Relaxed point defects in Mg3V7C8 (I4/m)

Each is one defect in a periodic cell, named by the atoms that it adds and removes. Nearby atoms may have rearranged, and its site needn't be the most stable one. Unless it was free, the lattice is the bulk crystal's, which may come from another functional.

One interstitial H atom (C32HMg12V28), relaxed in r2SCAN with the lattice free:
73
Lattice="0 0 8.2093 6.82 -6.82 -12.3139 6.82 6.82 12.3139" pbc="T T T"
V 5.933 -4.556 -8.214
C 6.076 -4.738 -6.224
V 7.95 -4.244 -6.217
Mg 6.064 -4.761 -4.109
C 8.139 -4.059 -4.109
Mg 3.457 -3.417 -4.109
C 5.526 -2.58 -4.109
V 7.648 -2.291 -4.109
V 5.648 -2.56 -2.088
C 7.54 -2.104 -2.056
C 6.076 -4.738 -1.993
V 7.95 -4.244 -2.001
V 9.368 -1.173 -2.026
C 8.118 -4.158 -0.004
Mg 10.225 -3.364 -0.004
C 5.497 -2.658 -0.004
V 7.623 -2.275 -0.004
C 2.763 -1.331 -0.004
C 9.387 -1.295 -0.004
V 4.53 -0.841 -0.004
Mg 11.569 -0.758 -0.004
C 7.54 -2.104 2.048
V 9.368 -1.173 2.017
C 4.718 -0.732 2.048
Mg 6.815 -0.007 2.048
C 8.912 0.718 2.048
V 5.648 -2.56 2.079
V 2.578 -1.143 2.104
C 11.546 -0.746 2.111
C 2.083 0.732 2.111
V 11.052 1.129 2.104
C 2.663 -1.31 4.1
C 9.466 -1.324 4.1
V 11.363 -0.889 4.1
V 4.546 -0.816 4.1
V 9.083 0.802 4.1
V 2.266 0.875 4.1
C 4.163 1.31 4.1
C 10.966 1.296 4.1
V 2.578 -1.143 6.097
C 11.546 -0.746 6.089
C 2.083 0.732 6.089
V 11.052 1.129 6.097
V 7.981 2.546 6.121
C 4.718 -0.732 6.152
Mg 6.815 -0.007 6.153
C 8.912 0.718 6.152
V 4.261 1.159 6.184
C 6.089 2.09 6.153
Mg 2.06 0.744 8.205
V 9.099 0.827 8.205
C 4.242 1.281 8.205
C 10.867 1.317 8.205
V 6.006 2.261 8.205
C 8.132 2.644 8.205
Mg 3.404 3.35 8.205
C 5.511 4.144 8.205
V 7.696 4.542 8.205
V 4.261 1.159 10.226
V 5.679 4.23 10.201
C 7.554 4.724 10.194
C 6.089 2.09 10.257
V 7.981 2.546 10.288
V 5.981 2.277 12.31
C 8.103 2.566 12.31
Mg 10.172 3.403 12.31
C 5.49 4.045 12.31
Mg 7.565 4.747 12.31
H 6.815 6.813 12.31
V 5.679 4.23 14.418
C 7.554 4.724 14.425
Mg 6.815 6.813 14.526
Mg 6.815 6.813 18.302
